Relaxed structures: Fm-3m CsF(110) on I-42d CuInSe2(110)

2 cells of CsF(110) on 1 of CuInSe2(110), with [1-12] along [1-11]; the film is strained by −2.4% and −2.8% in the plane and +2.8% along its normal. The learned potential PET-MAD placed the film on the substrate, for up to three pairs of terminations. DFT then relaxed up to 6 Å on each side of the interface, with the rest of the substrate held and the rest of the film rigid, and the same atoms of each slab alone.

The interface (18 Cs, 11 Cu, 18 F, 11 In and 22 Se atoms), relaxed in r2SCAN+rVV10:
80
Lattice="7.1032 0 0 -2.3901 6.689 0 0 0 56" pbc="T T F"
Se 2.552 0.927 7.618
Se 4.715 4.078 7.785
Cu 2.667 3.074 8.506
In -1.908 6.515 8.489
Cu 3.309 0.126 9.727
Se 1.193 4.343 9.83
In 5.916 3.265 9.931
Se 5.732 0.689 10.062
Se 2.285 0.762 11.83
Cu 4.705 6.684 11.937
In 2.359 3.377 11.954
Se 4.801 4.273 12.088
Se 5.988 0.937 13.878
In 3.552 0 14.002
Cu -1.195 3.345 14.002
Se 1.099 4.08 14.126
Se 4.65 4.08 15.924
In 0 0 16.048
Cu 2.357 3.345 16.048
Se 2.436 0.937 16.171
Se 1.241 4.282 17.97
Cu 3.552 0 18.093
In -1.195 3.345 18.093
Se 5.845 0.735 18.217
Se 2.294 0.735 20.015
Cu 0 0 20.139
In 2.357 3.345 20.139
Se 4.793 4.282 20.263
Se 5.988 0.937 22.061
In 3.552 0 22.185
Cu -1.195 3.345 22.185
Se 1.099 4.08 22.308
Se 4.637 4.082 24.082
In 4.705 6.687 24.225
Cu 2.338 3.351 24.25
Se 2.422 0.938 24.356
In -1.171 3.343 26.217
Se 1.249 4.305 26.192
Cu 3.395 0.021 26.357
Se 5.752 0.743 26.355
Cu -2.04 6.565 27.69
In 2.466 3.204 28.213
Se 2.396 0.68 28.407
Se 4.822 4.293 28.36
F 2.082 3.631 30.239
Cs 4.918 1.54 30.824
Cs -0.19 5.127 31.091
F 7.041 0.003 31.463
F 3.548 0.075 33.098
Cs 1.209 1.785 33.087
F 5.827 3.303 33.105
Cs 3.413 4.918 33.104
F 7.077 0.001 35.213
Cs 4.717 1.66 35.271
Cs -0.08 5.041 35.27
F 2.301 3.352 35.367
F 3.513 0.004 37.441
Cs 1.14 1.676 37.441
F 5.87 3.348 37.441
Cs 3.496 5.021 37.441
F 7.065 0.004 39.604
Cs 4.692 1.676 39.604
F 2.318 3.348 39.604
Cs -0.055 5.021 39.604
F 3.513 0.004 41.767
Cs 1.14 1.676 41.767
F 5.87 3.348 41.767
Cs 3.496 5.021 41.767
F 7.063 0.018 43.888
F 2.317 3.362 43.888
Cs 4.681 1.672 43.968
Cs -0.066 5.017 43.968
Cs 1.146 1.685 46.109
Cs 3.503 5.029 46.109
F 5.862 3.342 46.295
F 1.115 6.686 46.295
F 7.076 0.018 48.105
F 2.329 3.362 48.105
Cs 4.686 1.666 48.327
Cs -0.061 5.01 48.327

The strained slab of Fm-3m CsF(110) alone (18 Cs and 18 F atoms), relaxed in r2SCAN+rVV10:
36
Lattice="7.1032 0 0 -2.3901 6.689 0 0 0 30.72" pbc="T T F"
Cs 4.692 1.68 6.697
Cs -0.055 5.025 6.696
F 7.064 0.008 6.877
F 2.317 3.352 6.877
F 3.514 0.007 8.719
F 5.871 3.352 8.718
Cs 1.14 1.678 8.875
Cs 3.497 5.022 8.874
Cs 4.695 1.673 11.018
Cs -0.051 5.019 11.017
F 7.069 0.003 11.086
F 2.322 3.348 11.085
F 3.519 0 13.208
Cs 1.146 1.673 13.208
F 5.876 3.345 13.208
Cs 3.503 5.017 13.208
F 7.071 0 15.371
Cs 4.698 1.673 15.371
F 2.324 3.345 15.371
Cs -0.049 5.017 15.371
F 3.519 0 17.535
Cs 1.146 1.673 17.535
F 5.876 3.345 17.535
Cs 3.503 5.017 17.535
F 7.069 0.014 19.655
Cs 4.687 1.669 19.735
F 2.323 3.359 19.655
Cs -0.06 5.013 19.735
Cs 1.152 1.681 21.876
Cs 3.509 5.026 21.876
F 5.868 3.338 22.062
F 1.121 6.683 22.062
F 7.082 0.015 23.872
F 2.335 3.359 23.872
Cs 4.692 1.662 24.094
Cs -0.055 5.007 24.094
